Relaxed structures: amorphous Si0.7Er0.3O1.59N0.18 on GaN

The learned potential PET-MAD made the insulator by melting and quenching. DFT then relaxed each cell, the stacks only partly.

A periodic stack with two interfaces, and hydrogen caps where the channel is cut (Er13Ga120H18N129O75Si30), relaxed in r2SCAN:
385
Lattice="9.5674 5.5237 0 -9.5674 5.5237 0 0 0 47.9421" pbc="T T T"
Ga 1.658 8.307 0.015
Ga -4.648 2.853 0.058
Ga -9.537 5.527 0.124
Ga 6.33 5.519 0.054
Ga -4.719 8.278 0.117
Ga 1.602 2.731 0.188
Ga 3.168 5.527 0.205
N -1.607 4.569 0.532
N -3.095 7.327 0.543
N 7.968 4.603 0.579
N -7.899 4.654 0.622
N 0.048 7.332 0.571
N 3.27 7.409 0.603
N -0.01 1.827 0.718
N 1.549 4.6 0.671
N 4.784 4.608 0.749
N -4.775 4.684 0.661
N 6.415 7.305 0.712
N -6.337 7.373 0.664
Ga -1.606 4.603 2.525
Ga -3.161 7.346 2.53
Ga 0 7.354 2.548
Ga -0.014 1.841 2.636
Ga -7.949 4.616 2.585
Ga -4.779 4.631 2.583
Ga 1.572 4.606 2.622
Ga -6.367 7.354 2.61
Ga 3.203 7.384 2.595
Ga 6.388 7.357 2.626
Ga -1.602 10.12 2.58
Ga 4.79 4.602 2.659
N 0 0 3.237
N -4.784 2.762 3.237
N -1.595 2.762 3.237
N 1.595 2.762 3.237
N 4.784 2.762 3.237
N -6.378 5.524 3.237
N -3.189 5.524 3.237
N 0 5.524 3.237
N 3.189 5.524 3.237
N 6.378 5.524 3.237
N -1.595 8.286 3.237
N 1.595 8.286 3.237
Ga 0 0 5.194
Ga -4.784 2.762 5.194
Ga -1.595 2.762 5.194
Ga 1.595 2.762 5.194
Ga 4.784 2.762 5.194
Ga -6.378 5.524 5.194
Ga -3.189 5.524 5.194
Ga 0 5.524 5.194
Ga 3.189 5.524 5.194
Ga 6.378 5.524 5.194
Ga -1.595 8.286 5.194
Ga 1.595 8.286 5.194
N -3.189 1.841 5.835
N 0 1.841 5.835
N 3.189 1.841 5.835
N -7.973 4.603 5.835
N -4.784 4.603 5.835
N -1.595 4.603 5.835
N 1.595 4.603 5.835
N 4.784 4.603 5.835
N 7.973 4.603 5.835
N -3.189 7.365 5.835
N 0 7.365 5.835
N 3.189 7.365 5.835
Ga -3.189 1.841 7.792
Ga 0 1.841 7.792
Ga 3.189 1.841 7.792
Ga -7.973 4.603 7.792
Ga -4.784 4.603 7.792
Ga -1.595 4.603 7.792
Ga 1.595 4.603 7.792
Ga 4.784 4.603 7.792
Ga 7.973 4.603 7.792
Ga -3.189 7.365 7.792
Ga 0 7.365 7.792
Ga 3.189 7.365 7.792
N 0 0 8.432
N -4.784 2.762 8.432
N -1.595 2.762 8.432
N 1.595 2.762 8.432
N 4.784 2.762 8.432
N -6.378 5.524 8.432
N -3.189 5.524 8.432
N 0 5.524 8.432
N 3.189 5.524 8.432
N 6.378 5.524 8.432
N -1.595 8.286 8.432
N 1.595 8.286 8.432
Ga 0 0 10.389
Ga -4.784 2.762 10.389
Ga -1.595 2.762 10.389
Ga 1.595 2.762 10.389
Ga 4.784 2.762 10.389
Ga -6.378 5.524 10.389
Ga -3.189 5.524 10.389
Ga 0 5.524 10.389
Ga 3.189 5.524 10.389
Ga 6.378 5.524 10.389
Ga -1.595 8.286 10.389
Ga 1.595 8.286 10.389
N -3.189 1.841 11.029
N 0 1.841 11.029
N 3.189 1.841 11.029
N -7.973 4.603 11.029
N -4.784 4.603 11.029
N -1.595 4.603 11.029
N 1.595 4.603 11.029
N 4.784 4.603 11.029
N 7.973 4.603 11.029
N -3.189 7.365 11.029
N 0 7.365 11.029
N 3.189 7.365 11.029
H -3.189 1.841 12.049
H 0 1.841 12.049
H 3.189 1.841 12.049
H -7.973 4.603 12.049
H -1.595 4.603 12.049
H 4.784 4.603 12.049
H -3.189 7.365 12.049
H 0 7.365 12.049
H 3.189 7.365 12.049
H -3.189 1.841 16.009
H 0 1.841 16.009
H 3.189 1.841 16.009
H -7.973 4.603 16.009
H -1.595 4.603 16.009
H 4.784 4.603 16.009
H -3.189 7.365 16.009
H 0 7.365 16.009
H 3.189 7.365 16.009
N -3.189 1.841 17.029
N 0 1.841 17.029
N 3.189 1.841 17.029
N -7.973 4.603 17.029
N -4.784 4.603 17.029
N -1.595 4.603 17.029
N 1.595 4.603 17.029
N 4.784 4.603 17.029
N 7.973 4.603 17.029
N -3.189 7.365 17.029
N 0 7.365 17.029
N 3.189 7.365 17.029
Ga 0 0 17.669
Ga -4.784 2.762 17.669
Ga -1.595 2.762 17.669
Ga 1.595 2.762 17.669
Ga 4.784 2.762 17.669
Ga -6.378 5.524 17.669
Ga -3.189 5.524 17.669
Ga 0 5.524 17.669
Ga 3.189 5.524 17.669
Ga 6.378 5.524 17.669
Ga -1.595 8.286 17.669
Ga 1.595 8.286 17.669
N 0 0 19.626
N -4.784 2.762 19.626
N -1.595 2.762 19.626
N 1.595 2.762 19.626
N 4.784 2.762 19.626
N -6.378 5.524 19.626
N -3.189 5.524 19.626
N 0 5.524 19.626
N 3.189 5.524 19.626
N 6.378 5.524 19.626
N -1.595 8.286 19.626
N 1.595 8.286 19.626
Ga -3.189 1.841 20.266
Ga 0 1.841 20.266
Ga 3.189 1.841 20.266
Ga -7.973 4.603 20.266
Ga -4.784 4.603 20.266
Ga -1.595 4.603 20.266
Ga 1.595 4.603 20.266
Ga 4.784 4.603 20.266
Ga 7.973 4.603 20.266
Ga -3.189 7.365 20.266
Ga 0 7.365 20.266
Ga 3.189 7.365 20.266
N -3.189 1.841 22.223
N 0 1.841 22.223
N 3.189 1.841 22.223
N -7.973 4.603 22.223
N -4.784 4.603 22.223
N -1.595 4.603 22.223
N 1.595 4.603 22.223
N 4.784 4.603 22.223
N 7.973 4.603 22.223
N -3.189 7.365 22.223
N 0 7.365 22.223
N 3.189 7.365 22.223
Ga 0 0 22.863
Ga -4.784 2.762 22.863
Ga -1.595 2.762 22.863
Ga 1.595 2.762 22.863
Ga 4.784 2.762 22.863
Ga -6.378 5.524 22.863
Ga -3.189 5.524 22.863
Ga 0 5.524 22.863
Ga 3.189 5.524 22.863
Ga 6.378 5.524 22.863
Ga -1.595 8.286 22.863
Ga 1.595 8.286 22.863
N 0 0 24.82
N -4.784 2.762 24.82
N -1.595 2.762 24.82
N 1.595 2.762 24.82
N 4.784 2.762 24.82
N -6.378 5.524 24.82
N -3.189 5.524 24.82
N 0 5.524 24.82
N 3.189 5.524 24.82
N 6.378 5.524 24.82
N -1.595 8.286 24.82
N 1.595 8.286 24.82
Ga 1.598 4.605 25.431
Ga 4.784 4.601 25.439
Ga 7.969 4.604 25.447
Ga -0.01 1.834 25.471
Ga -3.18 1.858 25.522
Ga -7.985 4.615 25.519
Ga -4.8 4.606 25.473
Ga -1.598 4.6 25.509
Ga -6.364 7.352 25.451
Ga -3.191 7.364 25.471
Ga -0.002 7.367 25.467
Ga 3.187 7.374 25.461
N 0.004 1.844 27.407
N -4.848 4.613 27.398
N 1.598 4.586 27.353
N 4.785 4.603 27.358
N 7.911 4.603 27.364
N -6.331 7.34 27.398
N -3.207 7.355 27.427
N -0.033 7.365 27.412
N 3.174 7.397 27.377
N -1.613 4.624 27.502
N -8.052 4.659 27.494
N -3.154 1.898 27.564
Ga 1.644 2.728 27.884
Ga 4.791 2.778 28.038
Ga 0.031 5.54 28.018
Ga 6.334 5.548 28.001
Ga 3.184 5.553 28.004
Ga -1.616 8.291 28.022
Ga -3.261 5.521 28.054
Ga 9.433 5.554 28.142
Ga 1.569 8.311 28.092
Ga 4.73 8.307 28.086
Ga -6.429 5.527 28.16
Ga -1.483 2.812 28.266
O 1.865 2.658 29.81
O 0.496 5.289 29.832
N 3.361 5.515 29.829
O 1.454 8.156 29.846
O -1.869 8.579 29.831
O 4.755 2.985 29.939
O -4.965 3.108 29.901
O -3.708 5.541 29.867
N 8.54 5.757 29.856
O 6.008 5.163 30.012
N -0.755 2.965 30.084
N -6.347 5.62 30.122
Si 0.681 3.779 30.424
Si 7.531 4.543 30.421
Si 4.485 4.536 30.492
Si -4.947 4.573 30.544
Si -0.786 1.508 31.015
Er 1.962 6.645 31.041
Si -7.275 6.814 30.966
O 0.76 1.142 31.525
Er -4.176 6.987 31.563
O 1.426 4.096 31.86
O 7.428 4.492 32.027
O 4.102 4.409 32.117
O -4.43 4.671 32.09
O -1.819 1.804 32.224
N 3.241 1.935 32.184
Si 2.793 3.477 32.636
O -0.015 8.571 32.621
O -2.549 7.519 32.744
O 2.538 7.771 32.865
Si -1.611 8.79 32.916
Er -2.969 3.145 33.4
Si 1.133 7.861 33.545
O 0.516 6.306 33.553
O -1.568 4.594 33.974
O 2.371 3.683 34.183
O -1.63 9.309 34.475
Si -0.478 5.553 34.555
N 0.938 8.459 35.17
O -3.156 2.371 35.398
O -1.325 6.853 35.392
Si -0.754 8.52 35.538
Si 1.806 3.834 35.7
O -6.338 4.597 35.661
O 0.436 4.88 35.741
O -3.826 5.452 36.135
Si 2.183 9.008 36.217
O 1.082 2.578 36.412
Si -2.692 6.562 36.536
O 2.97 4.461 36.572
O -3.33 7.984 36.623
Si -5.357 5.378 36.755
Si 6.569 7.197 36.844
O 6.14 5.653 36.915
O 3.064 7.842 36.94
O -0.996 9.117 36.994
O -5.947 6.803 37.148
Er 4.916 3.999 37.172
O 1.394 9.767 37.477
O -1.624 2.085 37.643
Er -0.613 3.91 37.746
O -1.761 6.016 37.715
Er 1.674 1.335 38.081
O -3.979 2.355 38.077
O -5.437 4.407 38.103
Si 4.014 8.288 38.211
Si -0.022 9.392 38.239
O 0.774 3.038 39.061
O -0.068 10.818 39.16
O 4.308 4.015 39.298
O 3.55 7.544 39.549
N -0.402 8.381 39.545
O -1.7 4.403 39.654
O 2.882 1.799 39.922
Er -1.95 6.556 39.884
Er -2.77 2.717 40.151
O -3.9 7.381 40.179
Si 4.261 2.627 40.267
Si -0.299 9.79 40.496
Er 3.764 5.704 40.572
Er 1.351 3.045 41.005
O 1.525 5.305 40.987
O 5.833 6.142 41.241
O 7.981 4.652 41.351
O 0.993 9.97 41.437
O -0.779 2.349 41.481
O -4.069 3.709 41.492
N 3.791 3.393 41.761
O -0.951 6.402 41.96
Si 0.659 6.156 42.078
Si 6.82 5.326 42.218
O 1.535 7.509 42.364
Si 1.605 9.113 42.657
O -6.469 4.127 42.827
Si -4.878 3.729 42.871
Si -0.972 2.166 43.064
Si 4.708 3.304 43.145
O 6.142 4.117 43.072
O 7.534 6.38 43.312
O 0.626 5.177 43.395
O 4.758 7.841 43.646
O -1.859 3.377 43.755
N 0.473 2.059 43.939
O -4.201 4.91 43.874
O -4.647 7.402 43.927
O 0.603 9.414 43.915
O 3.911 4.315 44.237
Er -1.519 5.424 44.182
Er 1.597 4.175 44.949
Er -3.27 2.062 44.988
Si -4.541 6.112 44.963
Si 0.252 1.553 45.515
Si 0.406 9.334 45.505
Si 4.531 4.595 45.743
O -3.08 6.087 45.795
O -0.09 5.157 45.952
O -9.189 5.464 46.047
O -5.74 5.876 46.017
O -0.981 8.69 46.029
O 5.71 5.686 46.093
O -1.223 1.929 46.167
O 1.68 8.609 46.158
O 1.421 2.422 46.296
O 4.955 3.164 46.29
O 3.105 5.179 46.319
O -3.598 3.41 46.57
Ga -3.194 5.426 47.662
Ga -0.025 5.481 47.804
Ga -6.283 5.587 47.81
Ga -1.518 8.29 47.793
Ga -1.628 2.707 47.882

A periodic stack with two interfaces, and hydrogen caps where the channel is cut (Er13Ga120H18N129O75Si30), relaxed in r2SCAN:
385
Lattice="9.5674 5.5237 0 -9.5674 5.5237 0 0 0 46.7651" pbc="T T T"
Ga 1.577 2.747 0.034
Ga -3.166 5.515 0.048
Ga 6.374 5.527 0.019
Ga -1.642 2.773 0.109
Ga 3.196 5.491 0.134
Ga 1.571 8.225 0.082
Ga 0 5.512 0.267
N -4.787 4.582 0.544
N -3.214 7.378 0.547
N -1.582 10.117 0.521
N -0.026 1.824 0.603
N 3.202 1.855 0.6
N -0.085 7.382 0.643
N 6.337 7.353 0.617
N 1.578 10.104 0.612
N 1.612 4.555 0.718
N 4.821 4.584 0.667
N 3.175 7.336 0.73
N -1.632 4.589 0.76
Ga -0.003 1.836 2.602
Ga 3.198 1.845 2.587
Ga -4.785 4.594 2.563
Ga 4.792 4.597 2.622
Ga -3.189 7.374 2.562
Ga -0.018 7.384 2.609
Ga 3.193 7.367 2.635
Ga 6.361 7.363 2.593
Ga -1.589 10.121 2.556
Ga 1.592 10.126 2.592
Ga -1.608 4.599 2.674
Ga 1.606 4.592 2.657
N 0 0 3.237
N -4.784 2.762 3.237
N -1.595 2.762 3.237
N 1.595 2.762 3.237
N 4.784 2.762 3.237
N -6.378 5.524 3.237
N -3.189 5.524 3.237
N 0 5.524 3.237
N 3.189 5.524 3.237
N 6.378 5.524 3.237
N -1.595 8.286 3.237
N 1.595 8.286 3.237
Ga 0 0 5.194
Ga -4.784 2.762 5.194
Ga -1.595 2.762 5.194
Ga 1.595 2.762 5.194
Ga 4.784 2.762 5.194
Ga -6.378 5.524 5.194
Ga -3.189 5.524 5.194
Ga 0 5.524 5.194
Ga 3.189 5.524 5.194
Ga 6.378 5.524 5.194
Ga -1.595 8.286 5.194
Ga 1.595 8.286 5.194
N -3.189 1.841 5.835
N 0 1.841 5.835
N 3.189 1.841 5.835
N -7.973 4.603 5.835
N -4.784 4.603 5.835
N -1.595 4.603 5.835
N 1.595 4.603 5.835
N 4.784 4.603 5.835
N 7.973 4.603 5.835
N -3.189 7.365 5.835
N 0 7.365 5.835
N 3.189 7.365 5.835
Ga -3.189 1.841 7.792
Ga 0 1.841 7.792
Ga 3.189 1.841 7.792
Ga -7.973 4.603 7.792
Ga -4.784 4.603 7.792
Ga -1.595 4.603 7.792
Ga 1.595 4.603 7.792
Ga 4.784 4.603 7.792
Ga 7.973 4.603 7.792
Ga -3.189 7.365 7.792
Ga 0 7.365 7.792
Ga 3.189 7.365 7.792
N 0 0 8.432
N -4.784 2.762 8.432
N -1.595 2.762 8.432
N 1.595 2.762 8.432
N 4.784 2.762 8.432
N -6.378 5.524 8.432
N -3.189 5.524 8.432
N 0 5.524 8.432
N 3.189 5.524 8.432
N 6.378 5.524 8.432
N -1.595 8.286 8.432
N 1.595 8.286 8.432
Ga 0 0 10.389
Ga -4.784 2.762 10.389
Ga -1.595 2.762 10.389
Ga 1.595 2.762 10.389
Ga 4.784 2.762 10.389
Ga -6.378 5.524 10.389
Ga -3.189 5.524 10.389
Ga 0 5.524 10.389
Ga 3.189 5.524 10.389
Ga 6.378 5.524 10.389
Ga -1.595 8.286 10.389
Ga 1.595 8.286 10.389
N -3.189 1.841 11.029
N 0 1.841 11.029
N 3.189 1.841 11.029
N -7.973 4.603 11.029
N -4.784 4.603 11.029
N -1.595 4.603 11.029
N 1.595 4.603 11.029
N 4.784 4.603 11.029
N 7.973 4.603 11.029
N -3.189 7.365 11.029
N 0 7.365 11.029
N 3.189 7.365 11.029
H -3.189 1.841 12.049
H 0 1.841 12.049
H 3.189 1.841 12.049
H -7.973 4.603 12.049
H -1.595 4.603 12.049
H 4.784 4.603 12.049
H -3.189 7.365 12.049
H 0 7.365 12.049
H 3.189 7.365 12.049
H -3.189 1.841 16.009
H 0 1.841 16.009
H 3.189 1.841 16.009
H -7.973 4.603 16.009
H -1.595 4.603 16.009
H 4.784 4.603 16.009
H -3.189 7.365 16.009
H 0 7.365 16.009
H 3.189 7.365 16.009
N -3.189 1.841 17.029
N 0 1.841 17.029
N 3.189 1.841 17.029
N -7.973 4.603 17.029
N -4.784 4.603 17.029
N -1.595 4.603 17.029
N 1.595 4.603 17.029
N 4.784 4.603 17.029
N 7.973 4.603 17.029
N -3.189 7.365 17.029
N 0 7.365 17.029
N 3.189 7.365 17.029
Ga 0 0 17.669
Ga -4.784 2.762 17.669
Ga -1.595 2.762 17.669
Ga 1.595 2.762 17.669
Ga 4.784 2.762 17.669
Ga -6.378 5.524 17.669
Ga -3.189 5.524 17.669
Ga 0 5.524 17.669
Ga 3.189 5.524 17.669
Ga 6.378 5.524 17.669
Ga -1.595 8.286 17.669
Ga 1.595 8.286 17.669
N 0 0 19.626
N -4.784 2.762 19.626
N -1.595 2.762 19.626
N 1.595 2.762 19.626
N 4.784 2.762 19.626
N -6.378 5.524 19.626
N -3.189 5.524 19.626
N 0 5.524 19.626
N 3.189 5.524 19.626
N 6.378 5.524 19.626
N -1.595 8.286 19.626
N 1.595 8.286 19.626
Ga -3.189 1.841 20.266
Ga 0 1.841 20.266
Ga 3.189 1.841 20.266
Ga -7.973 4.603 20.266
Ga -4.784 4.603 20.266
Ga -1.595 4.603 20.266
Ga 1.595 4.603 20.266
Ga 4.784 4.603 20.266
Ga 7.973 4.603 20.266
Ga -3.189 7.365 20.266
Ga 0 7.365 20.266
Ga 3.189 7.365 20.266
N -3.189 1.841 22.223
N 0 1.841 22.223
N 3.189 1.841 22.223
N -7.973 4.603 22.223
N -4.784 4.603 22.223
N -1.595 4.603 22.223
N 1.595 4.603 22.223
N 4.784 4.603 22.223
N 7.973 4.603 22.223
N -3.189 7.365 22.223
N 0 7.365 22.223
N 3.189 7.365 22.223
Ga 0 0 22.863
Ga -4.784 2.762 22.863
Ga -1.595 2.762 22.863
Ga 1.595 2.762 22.863
Ga 4.784 2.762 22.863
Ga -6.378 5.524 22.863
Ga -3.189 5.524 22.863
Ga 0 5.524 22.863
Ga 3.189 5.524 22.863
Ga 6.378 5.524 22.863
Ga -1.595 8.286 22.863
Ga 1.595 8.286 22.863
N 0 0 24.82
N -4.784 2.762 24.82
N -1.595 2.762 24.82
N 1.595 2.762 24.82
N 4.784 2.762 24.82
N -6.378 5.524 24.82
N -3.189 5.524 24.82
N 0 5.524 24.82
N 3.189 5.524 24.82
N 6.378 5.524 24.82
N -1.595 8.286 24.82
N 1.595 8.286 24.82
Ga -0.006 1.857 25.448
Ga 3.199 1.854 25.42
Ga -4.78 4.592 25.438
Ga -1.605 10.113 25.422
Ga -3.185 1.864 25.508
Ga -1.585 4.6 25.47
Ga 1.597 4.617 25.476
Ga 4.789 4.606 25.477
Ga -3.184 7.364 25.484
Ga 0.003 7.367 25.51
Ga 3.179 7.376 25.498
Ga 1.598 10.108 25.45
N 3.235 1.886 27.345
N 0.013 1.857 27.42
N -4.808 4.593 27.363
N -1.568 4.605 27.393
N 1.627 4.628 27.424
N -1.587 10.123 27.351
N -3.179 1.921 27.487
N 4.835 4.618 27.469
N -3.19 7.35 27.472
N 0.018 7.374 27.471
N 3.156 7.404 27.453
N 1.589 10.119 27.456
Ga 9.544 5.535 27.809
Ga -6.364 5.561 27.898
Ga 1.622 2.786 27.997
Ga -3.186 5.479 27.983
Ga 6.448 5.575 28.039
Ga -4.755 8.3 28.022
Ga -4.814 2.803 28.107
Ga 0.007 5.528 28.087
Ga 3.209 5.553 28.075
Ga -1.548 2.813 28.201
Ga -1.576 8.302 28.222
Ga 1.559 8.286 28.215
O -3.376 4.954 29.715
O -6.337 5.836 29.721
O 7.15 5.819 29.7
O 1.979 2.698 29.766
O 3.588 5.718 29.848
O -0.977 2.997 29.925
O 0.04 5.448 29.898
O 4.366 8.325 29.966
O 1.415 8.529 30.093
O -4.978 8.094 30.262
Si 3.06 1.797 30.491
Si -0.361 4.191 30.839
Si 4.075 6.912 30.784
O -2.724 7.052 31.119
Si -2.954 5.441 31.163
Si 6.749 5.65 31.231
O 6.429 4.089 31.534
Er -6.033 4.551 31.452
Si -3.819 8.175 31.515
O 5.41 6.493 31.6
Si 1.46 8.093 31.661
O -1.653 4.723 31.816
O 2.934 7.363 31.869
O 0.724 3.829 31.96
N -6.649 6.756 32.021
O 7.992 6.116 32.161
O -4.091 4.997 32.251
O 0.247 7.259 32.318
O 1.722 9.45 32.564
N -4.363 7.794 33.103
Si -5.955 7.177 33.463
Si -1.058 1.055 33.611
Si -0.351 7.198 33.833
O 0.54 1.032 33.912
O -1.376 2.621 33.892
Er 0.702 3.445 33.935
O -1.76 8.04 33.861
O -4.25 2.609 33.987
Er -2.849 4.291 34.038
O 3.019 3.076 34.193
O -0.507 5.658 34.407
Si -3.277 7.851 34.413
O -6.216 5.918 34.455
Er -8.012 4.782 34.638
O 7.917 5.421 34.632
O 4.118 5.674 34.572
O 0.658 7.937 34.895
Si 4.733 7.117 35.025
Si 3.398 4.34 35.249
O -3.357 6.478 35.26
N 5.945 3.683 35.543
O 1.824 4.616 35.565
Si 7.007 5.006 35.889
O 3.729 7.9 36.027
O -2.591 3.711 36.062
O 6.169 6.589 36.089
N 4.67 3.757 36.38
Er 0.64 6.308 36.391
O -0.873 1.818 36.842
Si -2.398 2.351 36.786
O -8.809 5.132 36.773
O 7.694 4.632 37.254
Er -3.245 7.027 37.397
O -1.118 7.147 37.396
Si 3.177 7.461 37.539
Si 0.296 0.918 37.592
N 3.27 5.803 37.617
O 1.599 7.879 37.604
O 1.642 1.861 37.712
O -4.029 5.159 37.923
Si 4.392 4.651 37.979
Er -0.238 9.015 38.139
O -2.99 2.557 38.328
O 4.001 8.465 38.527
Si -4.179 3.766 38.641
O 3.793 3.211 38.775
Si 2.319 2.534 38.995
O -0.276 0.599 39.082
O 5.492 4.983 39.126
O 1.43 3.845 39.346
O -3.196 7.812 39.632
Er -1.793 1.672 40.166
O -3.961 4.007 40.22
O -6.999 6.994 40.2
O -0.651 8.502 40.205
O -1.322 3.667 40.506
O 3.054 5.821 40.528
Si 1.736 4.808 40.613
Si -1.979 7.812 40.701
Er 4.97 3.651 40.763
O 0.399 5.657 40.862
Si -0.999 4.952 41.411
O -6.126 4.838 41.522
O -1.988 6.324 41.462
Si -4.783 3.936 41.585
Si -6.484 6.433 41.643
O 4.564 7.786 41.73
O 2.182 3.852 41.832
Si 3.74 6.367 41.908
O -2.627 8.72 42
O -5.155 7.267 42.092
O 7.532 6.461 42.204
N 4.764 5.192 42.6
O -7.761 6.516 42.681
O -3.794 4.262 42.795
O 2.521 6.745 42.934
N -0.741 4.506 42.99
Er 7.96 4.719 43.44
Er -3.346 2.234 43.522
Er -3.357 7.135 43.468
Er 1.452 4.42 43.723
Si 4.747 4.786 44.255
Si -7.956 6.448 44.291
Si -1.412 4.587 44.481
Si 3 7.117 44.502
O 0.178 0.141 44.711
O 4.891 3.178 44.722
O -1.855 8.427 44.683
O 6.235 5.473 44.808
N 4.435 7.92 44.801
O 1.51 2.493 44.864
O -2.628 5.622 44.94
O -6.676 5.733 44.943
O -1.926 3.091 45.014
N 3.282 5.398 44.983
O 1.631 7.719 45.093
O -0.042 4.999 45.286
Ga -1.629 8.271 46.543
Ga 4.709 8.233 46.638
Ga 4.774 2.797 46.704
Ga -6.39 5.511 46.746
Ga 0.016 11.035 46.71
